Relaxed structures from a DFT study of Ru at the coincidence interface of Cu(001) with TiN(001)

They can include metastable forms and reference structures, such as a clean host or a free molecule. Learned potentials proposed many of the starting structures, and made any amorphous part.

A periodic cell (Cu104N36RuTi36), relaxed in r2SCAN with the first 31 atoms held:
177
Lattice="-7.5849 5.0566 0 -5.0566 -7.5849 0 3.7924 -2.5283 23.6599" pbc="T T T"
Ti -2.956 -7.203 19.231
Ti -5.434 -5.484 19.231
N -3.381 -5.057 19.236
Ti -1.305 -4.626 19.229
Ti -8.009 -3.838 19.235
Ti -3.754 -2.96 19.229
N -1.678 -2.529 19.236
Ti 0.374 -2.102 19.231
N 2.525 -1.682 19.234
Ti -2.104 -0.383 19.231
N -0.001 -0.001 19.191
Ti -4.635 1.309 19.235
N -2.529 1.681 19.234
N -0.866 -6.723 19.313
N 0.861 -4.191 19.315
N -5.921 -3.395 19.315
Ti -6.322 -1.265 19.269
N -4.193 -0.863 19.313
Cu -1.182 -6.408 21.412
Cu 1.172 -3.877 21.412
Cu -6.232 -3.709 21.412
Cu -3.877 -1.178 21.412
Cu -6.346 -6.317 21.674
Cu -3.788 -6.297 21.678
Cu -1.272 -1.289 21.678
Cu 1.286 -1.269 21.674
Cu -1.25 -8.886 21.751
Cu -3.756 -3.778 21.751
Cu -1.303 -3.808 21.751
Cu -3.809 1.3 21.751
Cu -6.322 -1.265 21.855
Cu -5.073 -6.323 1.546
Cu -10.123 -3.793 1.535
Cu -7.596 -3.785 1.538
Cu -5.058 1.263 1.537
Cu -2.532 1.271 1.539
Cu -7.581 3.8 1.545
Cu -5.054 -3.799 1.561
Cu -2.533 -3.789 1.556
Cu -10.106 -1.252 1.564
Cu -7.59 -1.272 1.555
Cu -2.547 -1.267 1.564
Cu -5.063 -1.248 1.554
Cu -7.598 1.278 1.562
Cu -6.338 -5.051 3.322
Cu -3.8 -5.057 3.346
Cu -11.38 -2.522 3.332
Cu -8.863 -2.537 3.344
Cu -6.329 -2.523 3.335
Cu -3.802 -2.52 3.349
Cu -1.271 -2.516 3.35
Cu -6.327 0.01 3.339
Cu -3.795 0.019 3.347
Cu -1.277 0 3.337
Cu -6.32 2.534 3.326
Cu -3.804 2.535 3.324
Cu -8.851 0.005 3.353
Cu -5.084 -6.309 5.103
Cu -10.12 -3.811 5.136
Cu -7.598 -3.807 5.124
Cu -5.092 -3.796 5.115
Cu -2.541 -3.787 5.12
Cu -10.133 -1.275 5.133
Cu -7.591 -1.269 5.115
Cu 0.012 -1.258 5.112
Cu -5.067 -1.246 5.117
Cu -2.534 -1.237 5.141
Cu -7.569 1.283 5.121
Cu -5.06 1.295 5.134
Cu -2.541 1.303 5.129
Cu -3.825 -7.633 6.894
Cu -3.879 -5.075 6.888
Cu -8.852 -2.57 6.882
Cu -6.335 -2.541 6.9
Cu -3.826 -2.535 6.864
Cu -1.215 -2.496 6.874
Cu -8.847 0.02 6.859
Cu -6.329 0.023 6.898
Cu -3.81 0.07 6.893
Cu -1.25 0.079 6.886
Cu -8.853 -5.042 7.024
Cu -6.374 -5.043 7.001
Cu -6.287 2.534 6.996
Cu -2.554 -6.41 8.487
Cu -2.555 -3.785 8.515
Cu -2.515 -1.149 8.479
Cu -5.07 -1.347 8.624
Cu -7.599 -1.154 8.634
Cu -7.613 -3.666 8.724
Cu 0.022 -1.245 8.728
Cu -5.056 1.186 8.719
Cu -5.111 -6.334 8.761
Cu -5.065 -3.842 8.836
Cu -7.63 1.334 8.789
Cu -10.067 -3.996 9.173
Cu -2.606 1.492 9.204
Cu -3.367 -5.142 10.267
Cu -1.747 -2.448 10.264
Cu -6.365 -2.43 10.445
Cu -8.928 -2.032 10.391
Cu -3.739 -0.529 10.388
Cu -6.3 0.006 10.405
Cu -3.801 -7.482 10.554
Cu -1.264 -0.105 10.561
Cu -5.689 -5.253 10.962
Cu -1.071 -4.666 10.982
Cu -4.022 -2.941 10.993
Ru 0.608 -2.333 11.045
Cu -7.99 -4.156 11.055
Cu -4.577 1.614 11.066
Ti -1.705 -2.498 12.933
Ti -5.051 -7.575 12.966
N -2.946 -7.161 12.998
N -5.484 -5.474 12.981
Ti -3.353 -5.105 12.952
N -1.253 -4.655 12.991
Ti -10.11 -4.127 12.957
N -8.012 -3.798 13.014
Ti -5.909 -3.355 13.027
N -3.796 -2.949 12.982
N 0.431 -2.114 13.019
Ti -8.375 -1.683 12.988
N -6.316 -1.269 13.019
Ti -4.255 -0.856 12.992
N -2.09 -0.424 12.983
Ti -6.714 0.805 12.975
N -4.605 1.241 13.032
Ti -2.513 1.598 13
N -3.366 -5.059 15.018
N -10.114 -4.212 15.025
N -1.685 -2.532 15.014
Ti 0.423 -2.116 15.025
N 0.003 -0.004 15.022
N -2.523 1.678 15.036
Ti -2.94 -7.16 15.09
Ti -5.472 -5.478 15.062
Ti -1.261 -4.629 15.065
Ti -8.009 -3.806 15.071
N -5.896 -3.377 15.06
Ti -3.783 -2.96 15.065
N -8.421 -1.686 15.054
Ti -6.317 -1.267 15.121
N -4.213 -0.851 15.055
Ti -2.108 -0.439 15.087
N -6.739 0.842 15.055
Ti -4.635 1.274 15.073
Ti -2.533 -9.262 17.168
N -2.947 -7.167 17.195
Ti -0.84 -6.738 17.184
N -5.473 -5.479 17.185
Ti -3.36 -5.071 17.158
N -1.261 -4.635 17.189
Ti 0.845 -4.224 17.195
N -8.004 -3.794 17.198
Ti -5.9 -3.365 17.18
N -3.791 -2.953 17.19
Ti -1.692 -2.522 17.164
N 0.419 -2.11 17.167
N -6.321 -1.264 17.237
Ti -4.217 -0.842 17.184
N -2.107 -0.423 17.193
Ti 0 -0.001 17.16
N -4.638 1.264 17.198
Ti -2.526 1.67 17.159
Cu -2.516 -7.559 23.393
Cu 0 -7.609 23.432
Cu -2.51 -5.084 23.438
Cu -0.03 -5.059 23.431
Cu -7.555 -5.032 23.432
Cu -5.084 -5.039 23.394
Cu 2.49 -2.55 23.432
Cu -5.034 -2.524 23.431
Cu -2.555 -2.498 23.437
Cu 0.02 -2.542 23.393
Cu -5.065 0.027 23.433
Cu -2.548 -0.024 23.394
Cu -0.004 0.001 23.42

A periodic cell (Cu104N36RuTi36), relaxed in r2SCAN with the first 31 atoms held:
177
Lattice="-7.5849 5.0566 0 -5.0566 -7.5849 0 3.7924 -2.5283 23.6599" pbc="T T T"
Ti -2.956 -7.203 19.231
Ti -5.434 -5.484 19.231
N -3.381 -5.057 19.236
Ti -1.305 -4.626 19.229
Ti -8.009 -3.838 19.235
Ti -3.754 -2.96 19.229
N -1.678 -2.529 19.236
Ti 0.374 -2.102 19.231
N 2.525 -1.682 19.234
Ti -2.104 -0.383 19.231
N -0.001 -0.001 19.191
Ti -4.635 1.309 19.235
N -2.529 1.681 19.234
N -0.866 -6.723 19.313
N 0.861 -4.191 19.315
N -5.921 -3.395 19.315
Ti -6.322 -1.265 19.269
N -4.193 -0.863 19.313
Cu -1.182 -6.408 21.412
Cu 1.172 -3.877 21.412
Cu -6.232 -3.709 21.412
Cu -3.877 -1.178 21.412
Cu -6.346 -6.317 21.674
Cu -3.788 -6.297 21.678
Cu -1.272 -1.289 21.678
Cu 1.286 -1.269 21.674
Cu -1.25 -8.886 21.751
Cu -3.756 -3.778 21.751
Cu -1.303 -3.808 21.751
Cu -3.809 1.3 21.751
Cu -6.322 -1.265 21.855
Cu -10.115 -3.801 1.541
Cu -7.588 -3.792 1.542
Cu -5.051 1.254 1.542
Cu -2.525 1.263 1.542
Cu -5.067 -6.332 1.551
Cu -5.047 -3.806 1.562
Cu -2.529 -3.797 1.556
Cu -10.1 -1.261 1.565
Cu -7.583 -1.279 1.557
Cu -5.058 -1.259 1.553
Cu -2.54 -1.277 1.563
Cu -7.59 1.266 1.565
Cu -7.576 3.793 1.55
Cu -6.325 -5.063 3.329
Cu -11.37 -2.531 3.339
Cu -8.853 -2.544 3.347
Cu -6.316 -2.537 3.341
Cu -1.265 -2.529 3.349
Cu -6.316 -0.006 3.346
Cu -3.785 -0.001 3.346
Cu -1.271 -0.013 3.343
Cu -6.312 2.521 3.327
Cu -3.79 2.521 3.327
Cu -3.791 -5.067 3.351
Cu -3.793 -2.533 3.354
Cu -8.844 -0.005 3.354
Cu -5.075 -6.329 5.114
Cu -10.109 -3.829 5.131
Cu -7.585 -3.823 5.124
Cu -5.073 -3.813 5.125
Cu -2.524 -3.798 5.132
Cu -10.118 -1.283 5.143
Cu -7.58 -1.278 5.117
Cu -5.049 -1.265 5.129
Cu 0.018 -1.278 5.112
Cu -7.559 1.269 5.123
Cu -5.048 1.277 5.128
Cu -2.532 1.278 5.131
Cu -2.516 -1.261 5.156
Cu -3.816 -7.66 6.887
Cu -3.849 -5.092 6.897
Cu -8.834 -2.586 6.872
Cu -6.315 -2.552 6.894
Cu -3.8 -2.564 6.888
Cu -1.189 -2.518 6.909
Cu -8.835 0.017 6.88
Cu -6.311 0.009 6.903
Cu -3.795 0.041 6.892
Cu -1.242 0.051 6.912
Cu -6.362 -5.068 6.982
Cu -6.268 2.513 6.998
Cu -3.789 2.52 7.024
Cu -2.541 -6.459 8.479
Cu -2.512 -1.181 8.499
Cu -2.532 -3.794 8.592
Cu -7.575 -1.171 8.623
Cu -7.592 -3.676 8.705
Cu -5.043 -1.39 8.655
Cu -5.035 1.129 8.726
Cu -5.092 -6.353 8.761
Cu -5.054 -3.882 8.796
Cu 0.072 -1.25 8.762
Cu -7.584 1.315 8.825
Cu -10.01 -4.044 9.193
Cu -2.598 1.499 9.165
Cu -3.382 -5.232 10.266
Cu -1.597 -2.379 10.274
Cu -6.351 -2.501 10.428
Cu -8.897 -2.012 10.386
Cu -3.703 -0.464 10.395
Cu -6.301 -0.063 10.446
Cu -1.243 -0.038 10.542
Cu -3.765 -7.554 10.564
Cu -5.714 -5.208 10.948
Cu 0.697 -2.372 10.95
Cu -1.101 -4.638 10.975
Cu -8.041 -4.154 11.05
Ru -3.913 -2.938 11.034
Cu -4.622 1.63 11.064
Ti -3.364 -5.105 12.932
Ti -1.673 -2.473 12.942
Ti -5.059 -7.581 12.991
N -2.967 -7.167 12.973
N -5.494 -5.477 12.988
N -1.256 -4.64 12.985
Ti -10.129 -4.137 13.007
N -8.015 -3.789 13.01
Ti -5.931 -3.338 12.975
N -3.798 -2.943 13.005
N 0.429 -2.117 12.978
Ti -8.383 -1.672 12.981
N -6.332 -1.25 13.03
Ti -4.274 -0.834 12.959
N -2.09 -0.412 12.987
Ti -6.739 0.82 13.02
N -4.625 1.261 13.019
Ti -2.51 1.608 12.996
N -3.372 -5.055 15.013
N -10.116 -4.21 15.035
Ti -3.79 -2.955 15.017
N -1.69 -2.527 15.018
N -4.219 -0.845 15.049
N -0.001 0.001 15.026
N -2.527 1.684 15.034
Ti -2.941 -7.153 15.084
Ti -5.475 -5.46 15.062
Ti -1.281 -4.626 15.067
Ti -8.009 -3.8 15.067
N -5.9 -3.37 15.051
Ti 0.42 -2.111 15.065
N -8.429 -1.682 15.05
Ti -6.321 -1.267 15.12
Ti -2.122 -0.433 15.086
N -6.745 0.846 15.062
Ti -4.632 1.274 15.068
Ti -2.535 -9.26 17.156
N -2.949 -7.162 17.192
Ti -0.835 -6.735 17.184
N -5.476 -5.475 17.184
Ti -3.366 -5.068 17.163
N -1.265 -4.633 17.187
Ti 0.838 -4.227 17.183
N -8.003 -3.791 17.197
Ti -5.904 -3.362 17.196
N -3.796 -2.949 17.169
Ti -1.689 -2.518 17.164
N 0.415 -2.109 17.186
N -6.321 -1.265 17.236
Ti -4.223 -0.844 17.193
N -2.112 -0.42 17.193
Ti -0.007 0.005 17.154
N -4.64 1.263 17.198
Ti -2.519 1.673 17.157
Cu -2.513 -7.563 23.396
Cu 0.002 -7.613 23.435
Cu -2.508 -5.089 23.437
Cu -0.027 -5.062 23.431
Cu -7.552 -5.036 23.434
Cu -5.081 -5.044 23.397
Cu 2.494 -2.554 23.432
Cu -5.032 -2.528 23.432
Cu -2.551 -2.501 23.437
Cu 0.023 -2.546 23.397
Cu -5.059 0.02 23.436
Cu -2.545 -0.027 23.396
Cu 0 -0.003 23.422

A periodic cell (Cu104N36RuTi36), relaxed in r2SCAN with the first 31 atoms held:
177
Lattice="-7.5849 5.0566 0 -5.0566 -7.5849 0 3.7924 -2.5283 23.6599" pbc="T T T"
Ti -2.956 -7.203 19.231
Ti -5.434 -5.484 19.231
N -3.381 -5.057 19.236
Ti -1.305 -4.626 19.229
Ti -8.009 -3.838 19.235
Ti -3.754 -2.96 19.229
N -1.678 -2.529 19.236
Ti 0.374 -2.102 19.231
N 2.525 -1.682 19.234
Ti -2.104 -0.383 19.231
N -0.001 -0.001 19.191
Ti -4.635 1.309 19.235
N -2.529 1.681 19.234
N -0.866 -6.723 19.313
N 0.861 -4.191 19.315
N -5.921 -3.395 19.315
Ti -6.322 -1.265 19.269
N -4.193 -0.863 19.313
Cu -1.182 -6.408 21.412
Cu 1.172 -3.877 21.412
Cu -6.232 -3.709 21.412
Cu -3.877 -1.178 21.412
Cu -6.346 -6.317 21.674
Cu -3.788 -6.297 21.678
Cu -1.272 -1.289 21.678
Cu 1.286 -1.269 21.674
Cu -1.25 -8.886 21.751
Cu -3.756 -3.778 21.751
Cu -1.303 -3.808 21.751
Cu -3.809 1.3 21.751
Cu -6.322 -1.265 21.855
Cu -5.097 -6.332 1.546
Cu -10.147 -3.804 1.541
Cu -7.62 -3.794 1.543
Cu -5.084 1.254 1.543
Cu -2.557 1.261 1.538
Cu -7.607 3.79 1.549
Cu -5.079 -3.807 1.566
Cu -2.561 -3.8 1.562
Cu -10.133 -1.263 1.567
Cu -7.614 -1.281 1.558
Cu -5.089 -1.258 1.556
Cu -2.572 -1.278 1.561
Cu -7.622 1.268 1.565
Cu -6.373 -5.069 3.327
Cu -11.42 -2.534 3.34
Cu -8.903 -2.549 3.345
Cu -6.365 -2.539 3.343
Cu -6.363 -0.004 3.346
Cu -3.83 0.002 3.347
Cu -1.315 -0.012 3.335
Cu -6.357 2.522 3.334
Cu -3.838 2.517 3.329
Cu -3.841 -5.075 3.354
Cu -3.839 -2.533 3.357
Cu -1.31 -2.529 3.351
Cu -8.891 -0.01 3.354
Cu -5.139 -6.338 5.122
Cu -10.172 -3.826 5.138
Cu -7.651 -3.83 5.121
Cu -5.136 -3.819 5.117
Cu -2.587 -3.808 5.128
Cu -10.187 -1.292 5.148
Cu -7.646 -1.285 5.115
Cu -5.113 -1.264 5.126
Cu -2.574 -1.257 5.145
Cu -0.043 -1.276 5.121
Cu -7.622 1.272 5.121
Cu -5.105 1.277 5.135
Cu -2.585 1.277 5.139
Cu -3.9 -7.667 6.917
Cu -3.945 -5.104 6.907
Cu -8.911 -2.592 6.886
Cu -6.406 -2.573 6.882
Cu -3.869 -2.56 6.869
Cu -1.275 -2.51 6.9
Cu -8.904 -0.002 6.867
Cu -6.402 0.013 6.891
Cu -3.855 0.037 6.891
Cu -1.321 0.047 6.926
Cu -6.433 -5.066 6.999
Cu -6.349 2.524 7.003
Cu -3.853 2.521 7.025
Cu -2.63 -6.45 8.484
Cu -2.605 -3.827 8.528
Cu -2.593 -1.169 8.546
Cu -5.173 -1.363 8.553
Cu -7.658 -3.689 8.726
Cu -7.685 -1.179 8.661
Cu -5.104 1.157 8.699
Cu -5.245 -6.359 8.799
Cu -5.11 -3.86 8.834
Cu -0.09 -1.252 8.788
Cu -7.671 1.312 8.788
Cu -10.118 -4.019 9.165
Cu -2.67 1.457 9.229
Cu -3.413 -5.195 10.275
Cu -1.71 -2.537 10.261
Cu -6.377 -2.422 10.436
Cu -9.046 -2.069 10.416
Cu -3.978 -0.567 10.372
Cu -6.374 0.017 10.405
Cu -3.951 -7.523 10.483
Cu 0.628 -2.368 10.949
Cu -5.721 -5.242 10.976
Cu -1.115 -4.735 10.987
Cu -4.017 -2.976 10.976
Ru -1.579 -0.197 10.991
Cu -4.615 1.646 11.041
Cu -8.009 -4.133 11.053
Ti -4.998 -7.571 12.927
Ti -1.65 -2.528 12.933
N -2.935 -7.166 12.998
N -5.447 -5.438 13.011
Ti -3.344 -5.079 12.971
N -1.232 -4.638 12.981
Ti -10.1 -4.139 13.006
N -7.988 -3.792 13.015
Ti -5.892 -3.341 13.026
N -3.771 -2.935 12.974
N 0.472 -2.125 12.99
Ti -8.355 -1.682 13.001
N -6.305 -1.265 13.026
Ti -4.254 -0.85 12.956
N -2.074 -0.414 12.962
Ti -6.707 0.816 13.011
N -4.597 1.267 13.008
Ti -2.505 1.666 12.984
N -5.04 -7.584 15.021
N -7.566 -5.904 15.031
N -3.35 -5.05 15.023
N -10.097 -4.211 15.036
N -1.669 -2.524 15.009
N -4.196 -0.843 15.038
Ti -2.084 -0.427 15.027
Ti -2.93 -7.15 15.094
Ti -5.461 -5.478 15.072
Ti -1.251 -4.628 15.068
Ti -7.992 -3.798 15.082
N -5.882 -3.367 15.064
Ti -3.766 -2.939 15.067
Ti 0.431 -2.103 15.065
N -8.41 -1.681 15.057
Ti -6.303 -1.259 15.121
N -6.725 0.845 15.057
Ti -4.614 1.262 15.072
Ti -2.53 -9.266 17.156
Ti -5.051 -7.585 17.166
N -2.943 -7.164 17.196
Ti -0.832 -6.74 17.184
N -5.469 -5.476 17.188
Ti -3.364 -5.062 17.155
N -1.256 -4.632 17.191
Ti 0.855 -4.216 17.184
N -7.997 -3.792 17.202
Ti -5.887 -3.364 17.183
N -3.785 -2.948 17.19
Ti -1.683 -2.52 17.161
N 0.423 -2.107 17.183
N -6.312 -1.263 17.237
Ti -4.21 -0.845 17.189
N -2.101 -0.42 17.162
N -4.629 1.264 17.197
Ti -2.52 1.678 17.165
Cu -2.528 -7.564 23.397
Cu -0.012 -7.611 23.433
Cu -2.523 -5.088 23.439
Cu -0.044 -5.067 23.431
Cu -7.568 -5.039 23.437
Cu -5.095 -5.044 23.397
Cu 2.477 -2.556 23.43
Cu -5.049 -2.531 23.435
Cu -2.568 -2.502 23.437
Cu 0.006 -2.546 23.398
Cu -5.077 0.022 23.436
Cu -2.56 -0.029 23.393
Cu -0.017 -0.003 23.421

A periodic cell (Cu104N36RuTi36), relaxed in r2SCAN with the first 31 atoms held:
177
Lattice="-7.5849 5.0566 0 -5.0566 -7.5849 0 3.7924 -2.5283 23.6599" pbc="T T T"
Ti -2.956 -7.203 19.231
Ti -5.434 -5.484 19.231
N -3.381 -5.057 19.236
Ti -1.305 -4.626 19.229
Ti -8.009 -3.838 19.235
Ti -3.754 -2.96 19.229
N -1.678 -2.529 19.236
Ti 0.374 -2.102 19.231
N 2.525 -1.682 19.234
Ti -2.104 -0.383 19.231
N -0.001 -0.001 19.191
Ti -4.635 1.309 19.235
N -2.529 1.681 19.234
N -0.866 -6.723 19.313
N 0.861 -4.191 19.315
N -5.921 -3.395 19.315
Ti -6.322 -1.265 19.269
N -4.193 -0.863 19.313
Cu -1.182 -6.408 21.412
Cu 1.172 -3.877 21.412
Cu -6.232 -3.709 21.412
Cu -3.877 -1.178 21.412
Cu -6.346 -6.317 21.674
Cu -3.788 -6.297 21.678
Cu -1.272 -1.289 21.678
Cu 1.286 -1.269 21.674
Cu -1.25 -8.886 21.751
Cu -3.756 -3.778 21.751
Cu -1.303 -3.808 21.751
Cu -3.809 1.3 21.751
Cu -6.322 -1.265 21.855
Cu -10.063 -3.844 1.54
Cu -7.539 -3.838 1.549
Cu -7.531 -1.325 1.546
Cu -4.998 1.216 1.539
Cu -2.478 1.228 1.549
Cu -7.526 3.753 1.545
Cu -5.02 -6.368 1.553
Cu -5.001 -3.847 1.563
Cu -2.48 -3.835 1.56
Cu -10.052 -1.3 1.56
Cu -5.007 -1.301 1.554
Cu -2.49 -1.316 1.567
Cu -7.541 1.229 1.558
Cu -6.254 -5.117 3.347
Cu -3.721 -5.128 3.348
Cu -11.297 -2.598 3.325
Cu -8.776 -2.605 3.34
Cu -6.244 -2.597 3.347
Cu -8.763 -0.067 3.338
Cu -6.246 -0.062 3.329
Cu -3.717 -0.055 3.344
Cu -1.193 -0.071 3.338
Cu -6.242 2.458 3.328
Cu -3.725 2.463 3.349
Cu -3.722 -2.594 3.356
Cu -1.181 -2.591 3.351
Cu -4.954 -6.434 5.113
Cu -10.041 -3.891 5.138
Cu -7.508 -3.875 5.146
Cu -4.964 -3.887 5.131
Cu -2.412 -3.893 5.122
Cu -10.017 -1.369 5.107
Cu -7.477 -1.341 5.114
Cu -4.962 -1.323 5.123
Cu -2.421 -1.344 5.124
Cu 0.126 -1.349 5.126
Cu -7.456 1.181 5.133
Cu -4.976 1.184 5.138
Cu -2.432 1.182 5.126
Cu -6.192 -5.186 6.882
Cu -3.649 -5.247 6.885
Cu -8.79 -2.606 6.889
Cu -6.215 -2.584 6.886
Cu -3.686 -2.631 6.856
Cu -1.09 -2.624 6.873
Cu -8.662 -0.121 6.889
Cu -3.67 -0.093 6.901
Cu -1.109 -0.101 6.918
Cu -3.731 2.413 6.919
Cu -3.661 -7.744 7.002
Cu -6.182 -0.069 6.991
Cu -6.199 2.406 7.031
Cu -4.889 -3.962 8.549
Cu -7.553 -3.876 8.482
Cu -2.306 -3.926 8.479
Cu -2.454 -1.386 8.588
Cu 0.069 -1.436 8.734
Cu -7.424 -1.314 8.731
Cu -4.8 1.109 8.736
Cu -2.267 1.149 8.708
Cu -4.835 -6.485 8.833
Cu -2.327 -6.463 8.752
Cu -4.954 -1.466 8.774
Cu -10.124 -4.025 9.181
Cu -7.188 1.146 9.216
Cu -3.477 -4.882 10.257
Cu -6.233 -3.262 10.316
Cu -1.554 -2.722 10.33
Cu -3.573 -0.217 10.39
Cu -8.099 -5.06 10.474
Cu -8.547 -2.578 10.453
Cu -1.132 -0.262 10.488
Cu -1.131 -5.121 10.795
Cu -3.384 -7.235 10.923
Cu -3.961 -2.602 10.938
Cu -5.656 -5.533 11.017
Cu 0.626 -1.976 11.047
Ru -6.239 -0.921 11.051
Cu -5.114 1.48 11.082
N -3.006 -7.138 12.964
N -5.528 -5.445 12.997
Ti -3.379 -5.022 12.95
N -1.316 -4.608 12.962
Ti -10.075 -4.147 12.996
N -8.05 -3.75 13.012
Ti -5.963 -3.347 12.958
N -3.833 -2.904 12.971
Ti -1.75 -2.455 12.962
N 0.375 -2.083 13.011
Ti -8.466 -1.673 12.986
N -6.362 -1.226 13.034
Ti -4.237 -0.774 12.981
N -2.151 -0.381 13
Ti -0.069 0.029 13.017
Ti -6.866 0.878 12.968
N -4.666 1.322 13.035
Ti -2.574 1.686 12.999
N -5.088 -7.559 15.034
N -7.613 -5.873 15.043
N -3.402 -5.031 15.015
N -10.142 -4.185 15.035
N -5.929 -3.345 15.041
N -1.724 -2.503 15.024
N -6.782 0.864 15.049
Ti -2.979 -7.137 15.064
Ti -5.5 -5.438 15.062
Ti -1.306 -4.611 15.085
Ti -8.023 -3.765 15.096
Ti -3.832 -2.923 15.066
Ti 0.393 -2.087 15.064
N -8.457 -1.66 15.051
Ti -6.347 -1.237 15.059
N -4.252 -0.816 15.054
Ti -2.147 -0.399 15.1
Ti -4.686 1.297 15.077
Ti -2.533 -9.259 17.157
N -2.962 -7.153 17.185
Ti -0.855 -6.73 17.189
N -5.487 -5.463 17.186
Ti -3.371 -5.044 17.155
N -1.277 -4.625 17.193
Ti 0.817 -4.208 17.196
N -8.016 -3.779 17.209
Ti -5.917 -3.355 17.192
N -3.812 -2.938 17.189
Ti -1.711 -2.518 17.155
N 0.404 -2.099 17.185
N -6.336 -1.251 17.204
Ti -4.228 -0.833 17.195
N -2.125 -0.408 17.2
Ti -0.018 0.007 17.154
N -4.657 1.274 17.201
Ti -2.545 1.697 17.159
Cu -2.491 -7.583 23.399
Cu 0.029 -7.636 23.432
Cu -7.529 -5.055 23.433
Cu -5.055 -5.067 23.399
Cu -2.48 -5.115 23.431
Cu -0.002 -5.079 23.434
Cu 0.049 -2.566 23.393
Cu 2.516 -2.571 23.436
Cu -5.009 -2.543 23.429
Cu -2.522 -2.525 23.442
Cu -5.034 -0.001 23.433
Cu -2.521 -0.045 23.394
Cu 0.026 -0.023 23.42
